Relaxed point defects in Ca4AuSb2 (I-42d)

Each is one defect in a periodic cell, named by the atoms that it adds and removes. Nearby atoms may have rearranged, and its site needn't be the most stable one. Unless it was free, the lattice is the bulk crystal's, which may come from another functional.

One Ca vacancy (Au8Ca31Sb16), relaxed in r2SCAN:
55
Lattice="-9.3088 9.3088 0 9.3088 9.3088 0 0 -9.3088 -9.5056" pbc="T T T"
Ca -6.323 -0.648 -8.965
Ca 3.013 -0.645 -8.961
Ca -2.992 0.662 -8.977
Ca 6.325 0.701 -8.945
Sb -3.353 -2.354 -8.286
Sb -5.941 2.347 -8.285
Sb -3.304 6.966 -8.319
Sb 3.498 2.346 -8.136
Ca 2.961 -3.948 -7.686
Ca -3.04 3.934 -7.679
Ca 6.353 3.943 -7.667
Ca 2.98 5.36 -7.717
Au -0.01 -4.642 -7.203
Au -0.037 4.797 -6.896
Ca 0.671 1.824 -6.84
Ca -0.65 -1.659 -6.565
Ca -0.668 7.721 -6.625
Ca 0.695 11.033 -6.589
Sb -2.308 1.258 -5.964
Sb 2.363 -1.269 -5.947
Sb 7 1.264 -5.904
Sb 2.362 8.04 -5.949
Ca 5.37 7.637 -5.269
Ca -3.916 7.651 -5.302
Ca 3.958 1.63 -5.2
Ca -5.341 1.693 -5.208
Au -4.654 4.706 -4.881
Au 4.686 4.654 -4.697
Ca 7.668 3.946 -4.162
Ca -1.686 3.965 -4.225
Ca -7.623 5.344 -4.214
Ca 1.691 5.356 -4.209
Sb 1.217 2.346 -3.627
Sb -1.223 6.98 -3.575
Sb 1.243 11.655 -3.574
Sb 8.089 6.968 -3.508
Ca 1.676 -0.651 -2.931
Ca -1.708 0.674 -2.927
Ca 1.733 8.644 -2.934
Ca -1.61 10.005 -2.871
Au -4.635 9.315 -2.335
Au 4.64 9.347 -2.285
Ca 3.95 2.989 -1.799
Ca -3.888 6.303 -1.834
Ca 5.409 6.334 -1.802
Ca 3.586 12.327 -1.586
Sb -2.477 3.344 -1.255
Sb 2.37 5.932 -1.203
Sb -6.868 6.081 -1.238
Sb -2.311 12.607 -1.16
Ca 0.596 2.922 -0.567
Ca -0.641 6.335 -0.519
Ca -0.555 15.207 -0.523
Au 0.004 9.233 -0.03
Au -0.017 18.546 -0.015

One Au vacancy (Au7Ca32Sb16), relaxed in r2SCAN:
55
Lattice="-9.3088 9.3088 0 9.3088 9.3088 0 0 -9.3088 -9.5056" pbc="T T T"
Ca -6.327 -0.68 -8.982
Ca 2.979 -0.681 -9
Ca -2.979 0.681 -9
Ca 6.327 0.68 -8.982
Sb -3.402 -2.329 -8.303
Sb -5.934 2.33 -8.305
Sb 3.402 2.329 -8.303
Sb -3.375 6.979 -8.305
Ca 2.966 -3.964 -7.681
Ca -2.966 3.964 -7.681
Ca 6.339 3.965 -7.672
Ca 2.969 5.344 -7.672
Au 0.003 -4.652 -7.134
Au -0.003 4.652 -7.134
Ca -0.7 -1.685 -6.587
Ca 0.7 1.685 -6.587
Ca -0.709 7.581 -6.525
Ca 0.709 11.036 -6.525
Sb 2.319 -1.267 -5.984
Sb -2.319 1.267 -5.984
Sb 7.005 1.258 -5.962
Sb 2.304 8.051 -5.962
Ca -5.326 1.673 -5.276
Ca 3.986 1.676 -5.275
Ca -3.983 7.636 -5.276
Ca 5.323 7.633 -5.275
Au -4.654 4.654 -4.753
Au 4.654 4.654 -4.753
Ca -1.673 3.983 -4.23
Ca 7.633 3.986 -4.23
Ca -7.636 5.326 -4.23
Ca 1.676 5.323 -4.23
Sb 1.258 2.304 -3.544
Sb -1.267 6.99 -3.522
Sb 8.051 7.005 -3.544
Sb 1.267 11.628 -3.522
Ca 1.727 -0.709 -2.981
Ca -1.727 0.709 -2.981
Ca 1.685 8.609 -2.919
Ca -1.685 10.009 -2.919
Au -4.652 9.306 -2.371
Au 4.652 9.311 -2.371
Ca 3.965 2.969 -1.833
Ca -3.964 6.343 -1.825
Ca 5.344 6.339 -1.833
Ca 3.964 12.275 -1.825
Sb -2.33 3.375 -1.2
Sb -6.979 5.934 -1.2
Sb 2.329 5.907 -1.203
Sb -2.329 12.711 -1.203
Ca 0.68 2.981 -0.524
Ca -0.681 6.33 -0.506
Ca 0.681 12.288 -0.506
Ca -0.68 15.636 -0.524
Au 0 9.309 0

One Sb vacancy (Au8Ca32Sb15), relaxed in r2SCAN:
55
Lattice="-9.3088 9.3088 0 9.3088 9.3088 0 0 -9.3088 -9.5056" pbc="T T T"
Au -9.214 0.071 -9.427
Ca -6.274 -0.559 -9.016
Ca -2.782 0.617 -9.003
Ca 6.388 0.679 -8.968
Ca 3.039 -0.744 -8.942
Sb -3.388 -2.333 -8.326
Sb 3.361 2.327 -8.317
Sb -3.388 6.987 -8.308
Ca 6.388 3.975 -7.667
Ca 3.039 5.398 -7.693
Ca 3.034 -4.095 -7.619
Ca -2.782 4.037 -7.631
Au 0.095 -4.726 -7.207
Au 0.103 4.662 -7.121
Ca -0.67 -1.8 -6.582
Ca 0.639 1.617 -6.632
Ca -0.682 7.639 -6.603
Ca 0.609 11.01 -6.575
Sb -2.429 1.286 -5.968
Sb 2.336 8.17 -5.989
Sb 2.333 -1.29 -5.936
Sb 6.926 1.269 -5.915
Ca 3.913 1.681 -5.314
Ca -5.426 1.75 -5.268
Ca 5.326 7.679 -5.293
Ca -3.955 7.637 -5.248
Au -4.654 4.642 -4.934
Au 4.645 4.667 -4.757
Ca -1.699 3.995 -4.197
Ca 7.603 3.967 -4.189
Ca -7.597 5.296 -4.234
Ca 1.698 5.361 -4.246
Sb 1.193 2.351 -3.628
Sb -1.182 6.982 -3.565
Sb 8.015 6.982 -3.565
Sb 1.193 11.612 -3.501
Ca 1.712 -0.642 -2.896
Ca -1.705 0.687 -2.94
Ca 1.698 8.602 -2.883
Ca -1.699 9.968 -2.932
Au 4.645 9.297 -2.372
Au -4.654 9.322 -2.195
Ca 3.883 2.904 -1.862
Ca -3.955 6.326 -1.881
Ca 5.326 6.284 -1.837
Ca 3.913 12.282 -1.815
Sb -2.382 3.385 -1.214
Sb -6.976 5.944 -1.194
Sb -2.429 12.677 -1.161
Sb 2.336 5.793 -1.14
Ca 0.609 2.953 -0.554
Ca -0.682 6.324 -0.526
Ca 0.639 12.347 -0.498
Ca -0.67 15.763 -0.547
Au 0.103 9.301 -0.009
